Relaxed structures: Fm-3m MgO(100) on P3121 BaZnO2(10-12)

8 cells of MgO(100) on 1 of BaZnO2(10-12), with [011] along [1-210]; the film is strained by +2.8% and −0.9% in the plane and −0.3% along its normal. The learned potential PET-MAD placed the film on the substrate, for up to three pairs of terminations. DFT then relaxed up to 6 Å on each side of the interface, with the rest of the substrate held and the rest of the film rigid, and the same atoms of each slab alone.

The interface (21 Ba, 72 Mg, 114 O and 21 Zn atoms), relaxed in r2SCAN+rVV10:
228
Lattice="5.8628 0 0 0 12.1664 0 0 0 51.2" pbc="T T F"
O 1.298 6.515 6.712
O 5.608 2.209 6.794
Zn 1.014 1.015 7.042
Ba 3.71 7.023 7.07
O 2.315 11.988 7.272
Ba 0.828 4.258 7.877
Zn 3.113 10.528 8.042
Zn 1.133 7.358 8.422
O 2.445 8.848 8.472
Ba 3.996 1.588 8.699
O 1.488 1.796 9.264
O 2.465 5.946 9.317
O 5.354 6.98 9.304
O 4.269 11.132 9.451
O 5.046 3.824 9.926
Ba 0.951 11.467 9.917
Zn 4.153 5.499 10.051
Zn 0.528 2.562 10.701
Ba 3.874 8.578 10.715
Zn 4.127 11.691 11.42
O 5.128 1.153 11.451
Ba 1.04 5.914 11.569
O 4.277 5.967 12.01
O 5.354 10.25 12.14
O 2.423 11.212 12.109
O 1.328 3.33 12.26
Ba 3.945 3.379 12.626
O 2.112 8.063 12.707
Zn 1.215 9.754 12.818
Ba 0.904 0.684 13.523
Zn 3.432 6.767 13.523
Zn 1.215 3.78 14.228
O 2.112 5.471 14.339
Ba 3.945 10.154 14.42
O 1.328 10.203 14.786
O 2.423 2.321 14.937
O 5.354 3.284 14.905
O 4.259 7.568 15.056
Ba 1.014 7.617 15.422
O 5.044 0.134 15.503
Zn 4.147 1.825 15.614
Ba 3.836 4.921 16.319
Zn 0.501 11.005 16.319
Zn 4.147 8.017 17.024
O 5.044 9.708 17.136
Ba 1.014 2.226 17.217
O 4.259 2.275 17.582
O 5.354 6.559 17.733
O 2.423 7.522 17.702
O 1.328 11.806 17.853
Ba 3.945 11.855 18.219
O 2.112 4.372 18.3
Zn 1.215 6.063 18.411
Zn 3.432 3.076 19.116
Ba 0.904 9.159 19.116
Zn 1.215 0.089 19.821
O 2.112 1.78 19.932
Ba 3.945 6.463 20.013
O 1.328 6.512 20.379
O 2.42 10.828 20.547
O 5.346 11.799 20.513
O 4.284 3.782 20.671
Ba 1.029 3.935 21.113
O 5.066 8.645 21.1
Zn 4.145 10.312 21.218
Ba 3.761 1.169 21.876
Zn 0.535 7.323 21.92
Zn 4.101 4.375 22.545
O 5.066 6.017 22.589
Ba 1.001 10.649 22.851
O 4.152 10.832 23.157
O 2.389 4.319 23.3
O 1.315 8.092 23.48
O 5.258 2.975 23.558
Ba 3.861 8.204 23.759
O 1.929 0.765 23.975
Zn 0.211 1.402 24.374
Ba 0.554 5.384 24.661
Zn 3.376 11.516 24.862
Ba 3.159 2.707 25.136
O 4.697 0.681 25.444
Zn 0.921 8.674 25.477
O 2.2 10.064 25.461
O 5.374 7.459 25.604
Mg 5.111 0.886 27.503
O 0.774 2.537 27.613
Mg 5.132 7.132 27.569
Mg 2.237 10.143 27.565
O 3.651 2.543 27.73
O 0.772 5.514 27.687
O 3.668 5.501 27.699
O 0.804 8.618 27.737
O 3.682 8.594 27.811
Mg 5.126 10.124 27.831
O 0.719 11.635 27.789
O 3.641 11.628 27.787
Mg 2.161 0.915 27.865
Mg 5.152 4.027 27.865
Mg 2.198 4.057 27.919
Mg 2.256 7.093 27.852
O 5.157 7.062 29.843
Mg 0.759 8.611 29.848
O 2.197 1.006 29.875
O 5.136 0.998 29.859
Mg 0.721 2.471 29.881
Mg 3.689 2.472 29.869
O 2.204 4.025 29.89
O 5.151 4.024 29.865
Mg 0.733 5.581 29.877
Mg 3.702 5.574 29.876
O 2.215 7.05 29.87
Mg 3.679 8.61 29.852
O 2.208 10.116 29.89
O 5.146 10.108 29.88
Mg 0.733 11.617 29.853
Mg 3.67 11.621 29.856
Mg 2.207 0.98 31.964
Mg 5.139 0.977 31.956
O 0.742 2.508 31.96
O 3.676 2.509 31.957
Mg 2.211 4.026 31.96
Mg 5.143 4.026 31.967
O 0.745 5.548 31.957
O 3.682 5.547 31.953
Mg 2.213 7.075 31.962
Mg 5.146 7.08 31.953
O 0.747 8.585 31.957
O 3.68 8.584 31.957
Mg 2.21 10.112 31.95
Mg 5.143 10.11 31.959
O 0.741 11.636 31.961
O 3.676 11.636 31.959
O 2.211 0.985 34.047
O 5.142 0.985 34.047
Mg 0.745 2.506 34.047
Mg 3.677 2.506 34.047
O 2.211 4.027 34.047
O 5.142 4.027 34.047
Mg 0.745 5.548 34.047
Mg 3.677 5.548 34.047
O 2.211 7.069 34.047
O 5.142 7.069 34.047
Mg 0.745 8.589 34.047
Mg 3.677 8.589 34.047
O 2.211 10.11 34.047
O 5.142 10.11 34.047
Mg 0.745 11.631 34.047
Mg 3.677 11.631 34.047
Mg 2.211 0.985 36.133
Mg 5.142 0.985 36.133
O 0.745 2.506 36.133
O 3.677 2.506 36.133
Mg 2.211 4.027 36.133
Mg 5.142 4.027 36.133
O 0.745 5.548 36.133
O 3.677 5.548 36.133
Mg 2.211 7.069 36.133
Mg 5.142 7.069 36.133
O 0.745 8.589 36.133
O 3.677 8.589 36.133
Mg 2.211 10.11 36.133
Mg 5.142 10.11 36.133
O 0.745 11.631 36.133
O 3.677 11.631 36.133
O 2.211 0.985 38.218
O 5.142 0.985 38.218
Mg 0.745 2.506 38.218
Mg 3.677 2.506 38.218
O 2.211 4.027 38.218
O 5.142 4.027 38.218
Mg 0.745 5.548 38.218
Mg 3.677 5.548 38.218
O 2.211 7.069 38.218
O 5.142 7.069 38.218
Mg 0.745 8.589 38.218
Mg 3.677 8.589 38.218
O 2.211 10.11 38.218
O 5.142 10.11 38.218
Mg 0.745 11.631 38.218
Mg 3.677 11.631 38.218
Mg 2.209 0.985 40.307
Mg 5.14 0.985 40.307
O 0.743 2.506 40.29
O 3.675 2.506 40.29
Mg 2.209 4.027 40.307
Mg 5.14 4.027 40.307
O 0.743 5.547 40.29
O 3.675 5.547 40.29
Mg 2.209 7.068 40.307
Mg 5.14 7.068 40.307
O 0.743 8.589 40.29
O 3.675 8.589 40.29
Mg 2.209 10.11 40.307
Mg 5.14 10.11 40.307
O 0.743 11.63 40.29
O 3.675 11.63 40.29
O 2.208 0.985 42.373
O 5.139 0.985 42.373
Mg 0.743 2.506 42.391
Mg 3.674 2.506 42.391
O 2.208 4.026 42.373
O 5.139 4.026 42.373
Mg 0.743 5.548 42.391
Mg 3.674 5.548 42.391
O 2.208 7.068 42.373
O 5.139 7.068 42.373
Mg 0.743 8.589 42.391
Mg 3.674 8.589 42.391
O 2.208 10.11 42.373
O 5.139 10.11 42.373
Mg 0.743 11.631 42.391
Mg 3.674 11.631 42.391
Mg 2.208 0.985 44.468
Mg 5.14 0.985 44.468
O 0.743 2.506 44.487
O 3.674 2.506 44.487
Mg 2.208 4.027 44.468
Mg 5.14 4.027 44.468
O 0.743 5.547 44.487
O 3.674 5.547 44.487
Mg 2.208 7.068 44.468
Mg 5.14 7.068 44.468
O 0.743 8.589 44.487
O 3.674 8.589 44.487
Mg 2.208 10.11 44.468
Mg 5.14 10.11 44.468
O 0.743 11.631 44.487
O 3.674 11.631 44.487

The strained slab of Fm-3m MgO(100) alone (72 Mg and 72 O atoms), relaxed in r2SCAN+rVV10:
144
Lattice="5.8628 0 0 0 12.1664 0 0 0 30.24" pbc="T T F"
O 0.747 2.5 6.744
O 3.678 2.5 6.744
O 0.747 5.542 6.744
O 3.678 5.542 6.744
O 0.747 8.583 6.744
O 3.678 8.583 6.744
O 0.747 11.625 6.744
O 3.678 11.625 6.744
Mg 2.212 0.979 6.785
Mg 5.144 0.979 6.785
Mg 2.212 4.021 6.785
Mg 5.144 4.021 6.785
Mg 2.212 7.062 6.785
Mg 5.144 7.062 6.785
Mg 2.212 10.104 6.785
Mg 5.144 10.104 6.785
O 2.212 0.979 8.86
O 5.144 0.979 8.86
Mg 0.747 2.5 8.852
Mg 3.678 2.5 8.852
O 2.212 4.021 8.86
O 5.144 4.021 8.86
Mg 0.747 5.542 8.852
Mg 3.678 5.542 8.852
O 2.212 7.062 8.86
O 5.144 7.062 8.86
Mg 0.747 8.583 8.852
Mg 3.678 8.583 8.852
O 2.212 10.104 8.86
O 5.144 10.104 8.86
Mg 0.747 11.625 8.852
Mg 3.678 11.625 8.852
Mg 2.213 0.979 10.946
Mg 5.144 0.979 10.946
O 0.747 2.5 10.945
O 3.678 2.5 10.945
Mg 2.213 4.021 10.946
Mg 5.144 4.021 10.946
O 0.747 5.542 10.945
O 3.678 5.542 10.945
Mg 2.213 7.062 10.946
Mg 5.144 7.062 10.946
O 0.747 8.583 10.945
O 3.678 8.583 10.945
Mg 2.213 10.104 10.946
Mg 5.144 10.104 10.946
O 0.747 11.625 10.945
O 3.678 11.625 10.945
O 2.213 0.979 13.034
O 5.144 0.979 13.034
Mg 0.747 2.5 13.034
Mg 3.679 2.5 13.034
O 2.213 4.021 13.034
O 5.144 4.021 13.034
Mg 0.747 5.542 13.034
Mg 3.679 5.542 13.034
O 2.213 7.062 13.034
O 5.144 7.062 13.034
Mg 0.747 8.583 13.034
Mg 3.679 8.583 13.034
O 2.213 10.104 13.034
O 5.144 10.104 13.034
Mg 0.747 11.625 13.034
Mg 3.679 11.625 13.034
Mg 2.213 0.979 15.12
Mg 5.144 0.979 15.12
O 0.747 2.5 15.12
O 3.679 2.5 15.12
Mg 2.213 4.021 15.12
Mg 5.144 4.021 15.12
O 0.747 5.542 15.12
O 3.679 5.542 15.12
Mg 2.213 7.062 15.12
Mg 5.144 7.062 15.12
O 0.747 8.583 15.12
O 3.679 8.583 15.12
Mg 2.213 10.104 15.12
Mg 5.144 10.104 15.12
O 0.747 11.625 15.12
O 3.679 11.625 15.12
O 2.213 0.979 17.206
O 5.144 0.979 17.206
Mg 0.747 2.5 17.206
Mg 3.679 2.5 17.206
O 2.213 4.021 17.206
O 5.144 4.021 17.206
Mg 0.747 5.542 17.206
Mg 3.679 5.542 17.206
O 2.213 7.062 17.206
O 5.144 7.062 17.206
Mg 0.747 8.583 17.206
Mg 3.679 8.583 17.206
O 2.213 10.104 17.206
O 5.144 10.104 17.206
Mg 0.747 11.625 17.206
Mg 3.679 11.625 17.206
Mg 2.211 0.979 19.294
Mg 5.142 0.979 19.294
O 0.745 2.499 19.278
O 3.676 2.499 19.278
Mg 2.211 4.021 19.294
Mg 5.142 4.021 19.294
O 0.745 5.541 19.278
O 3.676 5.541 19.278
Mg 2.211 7.062 19.294
Mg 5.142 7.062 19.294
O 0.745 8.583 19.278
O 3.676 8.583 19.278
Mg 2.211 10.104 19.294
Mg 5.142 10.104 19.294
O 0.745 11.624 19.278
O 3.676 11.624 19.278
O 2.21 0.979 21.361
O 5.141 0.979 21.361
Mg 0.745 2.5 21.379
Mg 3.676 2.5 21.379
O 2.21 4.02 21.361
O 5.141 4.02 21.361
Mg 0.745 5.542 21.379
Mg 3.676 5.542 21.379
O 2.21 7.062 21.361
O 5.141 7.062 21.361
Mg 0.745 8.583 21.379
Mg 3.676 8.583 21.379
O 2.21 10.103 21.361
O 5.141 10.103 21.361
Mg 0.745 11.625 21.379
Mg 3.676 11.625 21.379
Mg 2.21 0.979 23.456
Mg 5.141 0.979 23.456
O 0.745 2.5 23.475
O 3.676 2.5 23.475
Mg 2.21 4.021 23.456
Mg 5.141 4.021 23.456
O 0.745 5.541 23.475
O 3.676 5.541 23.475
Mg 2.21 7.062 23.456
Mg 5.141 7.062 23.456
O 0.745 8.583 23.475
O 3.676 8.583 23.475
Mg 2.21 10.104 23.456
Mg 5.141 10.104 23.456
O 0.745 11.624 23.475
O 3.676 11.624 23.475

The interface (21 Ba, 72 Mg, 114 O and 21 Zn atoms), relaxed in r2SCAN+rVV10:
228
Lattice="5.8628 0 0 0 12.1664 0 0 0 51.84" pbc="T T F"
Ba 0.883 9.814 6.624
O 4.506 9.883 6.948
O 5.543 2.415 7.338
Zn 0.938 1.199 7.679
O 1.948 11.862 7.768
Zn 3.456 10.532 8.286
Ba 0.635 4.428 8.478
O 1.944 9.226 9.068
Ba 3.938 1.623 9.205
Zn 1.279 7.553 9.413
O 1.459 1.98 9.63
O 5.455 6.869 9.798
O 2.362 6.014 9.853
O 4.156 11.224 9.953
Ba 1.034 11.402 10.32
O 4.954 3.828 10.41
Zn 4.101 5.557 10.463
Ba 3.912 8.637 11.028
Zn 0.497 2.563 11.163
O 5.111 1.199 11.929
Zn 4.143 11.708 11.885
Ba 0.977 5.903 12.16
O 4.233 5.966 12.443
O 5.354 10.25 12.587
O 2.423 11.212 12.556
O 1.328 3.33 12.707
Ba 3.945 3.379 13.073
O 2.112 8.063 13.154
Zn 1.215 9.754 13.265
Ba 0.904 0.684 13.97
Zn 3.432 6.767 13.97
Zn 1.215 3.78 14.675
O 2.112 5.471 14.786
Ba 3.945 10.154 14.867
O 1.328 10.203 15.233
O 2.423 2.321 15.384
O 5.354 3.284 15.352
O 4.259 7.568 15.503
Ba 1.014 7.617 15.869
O 5.044 0.134 15.95
Zn 4.147 1.825 16.061
Ba 3.836 4.921 16.766
Zn 0.501 11.005 16.766
Zn 4.147 8.017 17.471
O 5.044 9.708 17.583
Ba 1.014 2.226 17.664
O 4.259 2.275 18.03
O 2.423 7.522 18.149
O 5.354 6.559 18.18
O 1.328 11.806 18.3
O 2.112 4.372 18.747
Ba 3.945 11.855 18.666
Zn 1.215 6.063 18.858
Zn 3.432 3.076 19.563
Ba 0.904 9.159 19.563
Zn 1.215 0.089 20.268
O 2.112 1.78 20.379
Ba 3.945 6.463 20.46
O 1.328 6.512 20.826
O 2.401 10.775 20.914
O 5.367 11.719 20.954
O 4.244 3.843 21.146
Ba 1.017 3.996 21.431
O 5.059 8.627 21.578
Zn 4.095 10.289 21.628
Ba 3.904 1.199 22.365
Zn 0.517 7.286 22.368
Zn 4.272 4.254 23.22
O 5.108 5.989 23.206
Ba 0.957 10.554 23.194
O 3.995 10.83 23.541
O 5.542 2.79 23.83
O 2.43 4.221 23.774
O 1.344 8.082 23.872
Zn 1.575 2.627 24.186
Ba 3.851 8.216 24.172
O 2.177 0.861 24.434
Ba 0.766 5.942 25.309
Zn 3.11 11.341 25.272
Ba 5.84 0.698 25.907
O 1.491 10.696 26.067
O 5.12 7.732 26.241
Zn 0.093 9.423 26.38
O 4.571 10.869 26.379
Mg 4.63 7.716 28.231
Mg 1.764 10.8 28.268
O 0.25 3.191 28.436
O 3.169 6.191 28.449
O 0.276 9.291 28.446
Mg 4.558 10.819 28.394
O 0.25 0.28 28.463
O 3.165 0.251 28.511
O 3.185 3.216 28.532
O 0.3 6.155 28.455
O 3.158 9.239 28.505
Mg 1.746 1.717 28.629
Mg 1.738 4.701 28.607
Mg 4.648 4.719 28.561
Mg 1.739 7.756 28.565
Mg 4.605 1.729 28.668
Mg 0.239 9.3 30.536
Mg 3.191 9.286 30.542
Mg 0.258 0.129 30.578
Mg 3.166 0.126 30.598
O 1.711 1.705 30.638
O 4.65 1.702 30.647
O 1.719 4.716 30.629
O 4.656 4.72 30.611
Mg 0.242 6.266 30.59
Mg 3.204 6.272 30.595
O 1.711 7.749 30.596
O 4.659 7.752 30.574
O 1.709 10.813 30.573
O 4.647 10.819 30.557
Mg 0.253 3.211 30.655
Mg 3.183 3.219 30.664
O 0.25 0.158 32.687
O 3.182 0.158 32.688
Mg 1.715 1.674 32.704
Mg 4.65 1.672 32.705
O 0.251 3.21 32.707
O 3.185 3.21 32.709
Mg 1.718 4.74 32.706
Mg 4.652 4.738 32.706
O 0.252 6.248 32.691
O 3.186 6.249 32.688
Mg 1.716 7.777 32.68
Mg 4.652 7.778 32.675
O 0.249 9.29 32.675
O 3.184 9.288 32.674
Mg 1.714 10.797 32.674
Mg 4.649 10.801 32.678
Mg 0.252 0.164 34.779
Mg 3.183 0.164 34.779
O 1.718 1.685 34.779
O 4.649 1.685 34.779
Mg 0.252 3.205 34.779
Mg 3.183 3.205 34.779
O 1.718 4.726 34.779
O 4.649 4.726 34.779
Mg 0.252 6.247 34.779
Mg 3.183 6.247 34.779
O 1.718 7.768 34.779
O 4.649 7.768 34.779
Mg 0.252 9.289 34.779
Mg 3.183 9.289 34.779
O 1.718 10.809 34.779
O 4.649 10.809 34.779
O 0.252 0.164 36.865
O 3.183 0.164 36.865
Mg 1.718 1.685 36.865
Mg 4.649 1.685 36.865
O 0.252 3.205 36.865
O 3.183 3.205 36.865
Mg 1.718 4.726 36.865
Mg 4.649 4.726 36.865
O 0.252 6.247 36.865
O 3.183 6.247 36.865
Mg 1.718 7.768 36.865
Mg 4.649 7.768 36.865
O 0.252 9.289 36.865
O 3.183 9.289 36.865
Mg 1.718 10.809 36.865
Mg 4.649 10.809 36.865
Mg 0.252 0.164 38.951
Mg 3.183 0.164 38.951
O 1.718 1.685 38.951
O 4.649 1.685 38.951
Mg 0.252 3.205 38.951
Mg 3.183 3.205 38.951
O 1.718 4.726 38.951
O 4.649 4.726 38.951
Mg 0.252 6.247 38.951
Mg 3.183 6.247 38.951
O 1.718 7.768 38.951
O 4.649 7.768 38.951
Mg 0.252 9.289 38.951
Mg 3.183 9.289 38.951
O 1.718 10.809 38.951
O 4.649 10.809 38.951
O 0.25 0.163 41.023
O 3.181 0.163 41.023
Mg 1.716 1.684 41.039
Mg 4.647 1.684 41.039
O 0.25 3.205 41.023
O 3.181 3.205 41.023
Mg 1.716 4.726 41.039
Mg 4.647 4.726 41.039
O 0.25 6.246 41.023
O 3.181 6.246 41.023
Mg 1.716 7.767 41.039
Mg 4.647 7.767 41.039
O 0.25 9.288 41.023
O 3.181 9.288 41.023
Mg 1.716 10.809 41.039
Mg 4.647 10.809 41.039
Mg 0.25 0.164 43.124
Mg 3.181 0.164 43.124
O 1.715 1.684 43.106
O 4.646 1.684 43.106
Mg 0.25 3.205 43.124
Mg 3.181 3.205 43.124
O 1.715 4.726 43.106
O 4.646 4.726 43.106
Mg 0.25 6.247 43.124
Mg 3.181 6.247 43.124
O 1.715 7.767 43.106
O 4.646 7.767 43.106
Mg 0.25 9.289 43.124
Mg 3.181 9.289 43.124
O 1.715 10.809 43.106
O 4.646 10.809 43.106
O 0.25 0.163 45.22
O 3.181 0.163 45.22
Mg 1.715 1.684 45.201
Mg 4.646 1.684 45.201
O 0.25 3.205 45.22
O 3.181 3.205 45.22
Mg 1.715 4.726 45.201
Mg 4.646 4.726 45.201
O 0.25 6.247 45.22
O 3.181 6.247 45.22
Mg 1.715 7.767 45.201
Mg 4.646 7.767 45.201
O 0.25 9.288 45.22
O 3.181 9.288 45.22
Mg 1.715 10.809 45.201
Mg 4.646 10.809 45.201

The slab of P3121 BaZnO2(10-12) alone (21 Ba, 42 O and 21 Zn atoms), relaxed in r2SCAN+rVV10:
84
Lattice="5.8628 0 0 0 12.1664 0 0 0 33.6" pbc="T T F"
Ba 0.883 9.814 6.663
O 4.506 9.883 6.987
O 5.543 2.415 7.377
Zn 0.938 1.199 7.718
O 1.948 11.862 7.807
Zn 3.456 10.532 8.325
Ba 0.635 4.428 8.517
O 1.944 9.226 9.107
Ba 3.938 1.623 9.244
Zn 1.279 7.553 9.452
O 1.459 1.98 9.669
O 5.455 6.869 9.837
O 2.362 6.014 9.892
O 4.156 11.224 9.992
O 4.954 3.828 10.449
Ba 1.034 11.402 10.358
Zn 4.101 5.557 10.502
Ba 3.912 8.637 11.067
Zn 0.497 2.563 11.202
Zn 4.143 11.708 11.924
O 5.111 1.199 11.968
Ba 0.977 5.903 12.199
O 4.233 5.966 12.482
O 5.354 10.25 12.626
O 2.423 11.212 12.595
O 1.328 3.33 12.746
Ba 3.945 3.379 13.111
O 2.112 8.063 13.193
Zn 1.215 9.754 13.304
Ba 0.904 0.684 14.009
Zn 3.432 6.767 14.009
Zn 1.215 3.78 14.714
O 2.112 5.471 14.825
Ba 3.945 10.154 14.906
O 1.328 10.203 15.272
O 2.423 2.321 15.423
O 5.354 3.284 15.391
O 4.259 7.568 15.542
Ba 1.014 7.617 15.908
O 5.044 0.134 15.989
Zn 4.147 1.825 16.1
Ba 3.836 4.921 16.805
Zn 0.501 11.005 16.805
Zn 4.147 8.017 17.51
O 5.044 9.708 17.622
Ba 1.014 2.226 17.703
O 4.259 2.275 18.069
O 5.354 6.559 18.219
O 2.423 7.522 18.188
O 1.328 11.806 18.339
Ba 3.945 11.855 18.704
O 2.112 4.372 18.785
Zn 1.215 6.063 18.897
Zn 3.432 3.076 19.602
Ba 0.904 9.159 19.602
Zn 1.215 0.089 20.307
O 2.112 1.78 20.418
Ba 3.945 6.463 20.499
O 1.328 6.512 20.865
O 2.434 10.78 20.97
O 5.358 11.794 21.015
O 4.224 3.884 21.136
Ba 0.975 3.941 21.403
O 5.099 8.651 21.639
Zn 4.147 10.319 21.68
Zn 0.494 7.288 22.4
Ba 3.897 1.23 22.543
Zn 4.085 4.304 23.112
O 4.947 6.032 23.165
Ba 1.035 10.621 23.232
O 4.157 10.783 23.622
O 2.34 3.838 23.711
O 5.445 3 23.775
O 1.428 7.894 23.947
Zn 1.262 2.297 24.172
Ba 3.929 8.225 24.339
O 1.918 0.614 24.498
Ba 0.638 5.427 25.069
Zn 3.469 11.478 25.287
O 1.914 10.164 25.793
Zn 0.928 8.643 25.887
O 5.526 7.424 26.235
O 4.458 12.151 26.665
Ba 0.874 0.019 26.928

The interface (21 Ba, 72 Mg, 114 O and 21 Zn atoms), relaxed in r2SCAN+rVV10:
228
Lattice="5.8628 0 0 0 12.1664 0 0 0 51.84" pbc="T T F"
Ba 0.841 9.36 6.802
O 4.495 9.628 7.111
Zn 2.082 1.025 7.258
O 2.673 2.671 7.266
O 1.836 11.497 7.673
Zn 3.455 10.379 8.405
Ba 1.12 4.139 8.57
O 2.005 9.116 9.268
Ba 3.978 1.708 9.5
Zn 1.372 7.42 9.576
O 1.428 1.805 9.846
O 2.422 5.857 9.941
O 5.505 6.942 10.036
O 4.085 11.273 10.028
Ba 1.027 11.363 10.34
O 5.089 3.819 10.477
Zn 4.221 5.54 10.536
Ba 3.927 8.62 11.222
Zn 0.518 2.507 11.343
Zn 4.134 11.686 12.002
O 5.029 1.22 12.1
Ba 0.989 5.883 12.299
O 4.22 5.946 12.564
O 5.354 10.25 12.724
O 2.423 11.212 12.692
O 1.328 3.33 12.843
Ba 3.945 3.379 13.209
O 2.112 8.063 13.29
Zn 1.215 9.754 13.401
Ba 0.904 0.684 14.106
Zn 3.432 6.767 14.106
Zn 1.215 3.78 14.811
O 2.112 5.471 14.922
Ba 3.945 10.154 15.004
O 1.328 10.203 15.369
O 2.423 2.321 15.52
O 5.354 3.284 15.489
O 4.259 7.568 15.64
Ba 1.014 7.617 16.005
O 5.044 0.134 16.086
Zn 4.147 1.825 16.198
Ba 3.836 4.921 16.903
Zn 0.501 11.005 16.903
Zn 4.147 8.017 17.608
O 5.044 9.708 17.719
Ba 1.014 2.226 17.8
O 4.259 2.275 18.166
O 5.354 6.559 18.317
O 2.423 7.522 18.285
O 1.328 11.806 18.436
Ba 3.945 11.855 18.802
O 2.112 4.372 18.883
Zn 1.215 6.063 18.994
Zn 3.432 3.076 19.699
Ba 0.904 9.159 19.699
Zn 1.215 0.089 20.404
O 2.112 1.78 20.515
Ba 3.945 6.463 20.597
O 1.328 6.512 20.962
O 2.46 10.757 21.017
O 5.355 11.674 21.023
O 4.279 3.807 21.277
Ba 1.038 3.913 21.637
O 5.056 8.68 21.834
Zn 4.107 10.351 21.826
Ba 3.923 1.275 22.389
Zn 0.524 7.224 22.558
Ba 0.94 10.447 23.142
O 5.006 6.023 23.269
Zn 4.26 4.255 23.384
O 1.558 0.665 23.599
O 2.435 4.069 23.848
O 4.173 11.105 23.928
O 1.407 7.933 24.113
O 5.559 2.972 24.22
Ba 3.875 8.268 24.363
Zn 1.714 2.441 24.492
Zn 2.691 11.909 25.04
Ba 0.7 5.483 25.335
Ba 5.554 0.693 25.7
O 1.673 10.488 25.907
O 2.441 1.401 26.016
Zn 0.787 8.864 26.076
O 5.34 7.572 26.191
Mg 2.287 1.434 28.039
Mg 2.222 10.562 28.073
Mg 5.128 7.455 28.163
O 3.759 12.051 28.249
O 0.751 2.931 28.289
O 0.814 5.882 28.26
O 3.689 5.911 28.325
O 0.796 8.996 28.262
O 3.675 9.013 28.306
O 0.7 12.097 28.266
O 3.736 2.933 28.391
Mg 2.268 4.394 28.429
Mg 5.157 4.415 28.434
Mg 2.268 7.455 28.413
Mg 5.137 10.512 28.403
Mg 5.154 1.452 28.551
O 2.242 1.391 30.429
Mg 0.766 5.963 30.428
Mg 3.722 5.965 30.439
O 2.235 7.469 30.427
O 5.178 7.474 30.389
Mg 0.779 9.005 30.399
Mg 3.695 9.011 30.392
O 2.23 10.527 30.398
O 5.173 10.52 30.419
Mg 0.808 12.04 30.397
Mg 3.664 12.031 30.406
O 5.173 1.395 30.492
Mg 0.804 2.899 30.455
Mg 3.683 2.9 30.471
O 2.239 4.433 30.459
O 5.183 4.436 30.458
Mg 2.241 1.381 32.525
Mg 5.175 1.381 32.534
O 0.78 2.913 32.531
O 3.706 2.915 32.533
Mg 2.241 4.44 32.533
Mg 5.177 4.434 32.529
O 0.776 5.962 32.52
O 3.71 5.961 32.519
Mg 2.241 7.482 32.52
Mg 5.174 7.486 32.509
O 0.775 8.996 32.507
O 3.706 8.996 32.504
Mg 2.239 10.517 32.51
Mg 5.173 10.521 32.51
O 0.777 12.033 32.519
O 3.704 12.031 32.517
O 2.243 1.392 34.609
O 5.174 1.392 34.609
Mg 0.777 2.913 34.609
Mg 3.708 2.913 34.609
O 2.243 4.434 34.609
O 5.174 4.434 34.609
Mg 0.777 5.954 34.609
Mg 3.708 5.954 34.609
O 2.243 7.475 34.609
O 5.174 7.475 34.609
Mg 0.777 8.996 34.609
Mg 3.708 8.996 34.609
O 2.243 10.517 34.609
O 5.174 10.517 34.609
Mg 0.777 12.037 34.609
Mg 3.708 12.037 34.609
Mg 2.243 1.392 36.694
Mg 5.174 1.392 36.694
O 0.777 2.913 36.694
O 3.708 2.913 36.694
Mg 2.243 4.434 36.694
Mg 5.174 4.434 36.694
O 0.777 5.954 36.694
O 3.708 5.954 36.694
Mg 2.243 7.475 36.694
Mg 5.174 7.475 36.694
O 0.777 8.996 36.694
O 3.708 8.996 36.694
Mg 2.243 10.517 36.694
Mg 5.174 10.517 36.694
O 0.777 12.037 36.694
O 3.708 12.037 36.694
O 2.243 1.392 38.781
O 5.174 1.392 38.781
Mg 0.777 2.913 38.781
Mg 3.708 2.913 38.781
O 2.243 4.434 38.781
O 5.174 4.434 38.781
Mg 0.777 5.954 38.781
Mg 3.708 5.954 38.781
O 2.243 7.475 38.781
O 5.174 7.475 38.781
Mg 0.777 8.996 38.781
Mg 3.708 8.996 38.781
O 2.243 10.517 38.781
O 5.174 10.517 38.781
Mg 0.777 12.037 38.781
Mg 3.708 12.037 38.781
Mg 2.241 1.391 40.869
Mg 5.172 1.391 40.869
O 0.775 2.912 40.852
O 3.706 2.912 40.852
Mg 2.241 4.433 40.869
Mg 5.172 4.433 40.869
O 0.775 5.954 40.852
O 3.706 5.954 40.852
Mg 2.241 7.475 40.869
Mg 5.172 7.475 40.869
O 0.775 8.995 40.852
O 3.706 8.995 40.852
Mg 2.241 10.516 40.869
Mg 5.172 10.516 40.869
O 0.775 12.037 40.852
O 3.706 12.037 40.852
O 2.24 1.391 42.935
O 5.171 1.391 42.935
O 2.24 4.433 42.935
O 5.171 4.433 42.935
O 2.24 7.474 42.935
O 5.171 7.474 42.935
O 2.24 10.516 42.935
O 5.171 10.516 42.935
Mg 0.775 2.913 42.953
Mg 3.706 2.913 42.953
Mg 0.775 5.954 42.953
Mg 3.706 5.954 42.953
Mg 0.775 8.996 42.953
Mg 3.706 8.996 42.953
Mg 0.775 12.037 42.953
Mg 3.706 12.037 42.953
Mg 2.24 1.391 45.03
Mg 5.171 1.391 45.03
O 0.775 2.912 45.049
O 3.706 2.912 45.049
Mg 2.24 4.433 45.03
Mg 5.171 4.433 45.03
O 0.775 5.954 45.049
O 3.706 5.954 45.049
Mg 2.24 7.475 45.03
Mg 5.171 7.475 45.03
O 0.775 8.995 45.049
O 3.706 8.995 45.049
Mg 2.24 10.516 45.03
Mg 5.171 10.516 45.03
O 0.775 12.037 45.049
O 3.706 12.037 45.049
